Computed properties of YCd4SbS4 (P4/mmm)

This crystal was built from YCd4AsO4 (P4/mmm; itself a randomly generated crystal) by replacing As by P, then replacing P by Sb, then replacing O by S.

Method
The DFT code relaxed the cell in PBE, with the DFT code's soft PAW datasets, plane waves to 420 eV, Gaussian smearing of 0.1 eV. A copy was also relaxed with the machine-learned potential MACE-MPA-0.

Computing times, on virtual CPUs of a shared Intel Xeon (Granite Rapids) server
Method | k-points | One run
PBE | 6×6×4 | 74 s on 1 CPU
HSE06 | 4×4×2 | 3.6 min on 2 CPUs
MACE-MPA-0 | n/a | under 1 s on 1 CPU
One run is the wall time to compute the 10-atom cell from scratch, at fixed geometry with those k-points, plus any analysis of its bands, orbitals and charges, which differs between methods.

A machine-learned potential finds that this structure, once disturbed, distorts and gains at least 78 meV per atom. The density of states is a broadened average over interpolated bands, and can be 20% or more from the value at the Fermi level itself. The formation energy's elemental references include the S8 molecule.

Properties
Formation energy (eV/atom): PBE gives −0.641, MACE-MPA-0 gives −0.629
Volume per atom (Å³): PBE gives 25.30, MACE-MPA-0 gives 25.74
Bulk modulus (GPa): MACE-MPA-0 gives 45
Density of states within 0.4 eV of E_F (states/eV per atom): PBE gives 0.20

It has no band gap in PBE, and the states at the Fermi level are mainly S p.

Stability
At 0 K, MACE-MPA-0 finds it unstable, with imaginary vibration at the zone centre (down to 35i cm⁻¹).

Structure
The crystal is tetragonal (P4/mmm). Its primitive cell in JSON:
{"lattice_angstrom": [[-5.4025, 0.0, 0.0], [0.0, -5.4025, 0.0], [0.0, 0.0, 8.6696]], "species": ["S", "S", "S", "S", "Sb", "Y", "Cd", "Cd", "Cd", "Cd"], "fractional": [[0.5, 0.5, 0.1884], [0.5, 0.0, 0.5], [0.0, 0.5, 0.5], [0.5, 0.5, 0.8116], [0.0, 0.0, 0.0], [0.5, 0.5, 0.5], [0.0, 0.5, 0.1909], [0.5, 0.0, 0.1909], [0.5, 0.0, 0.8091], [0.0, 0.5, 0.8091]]}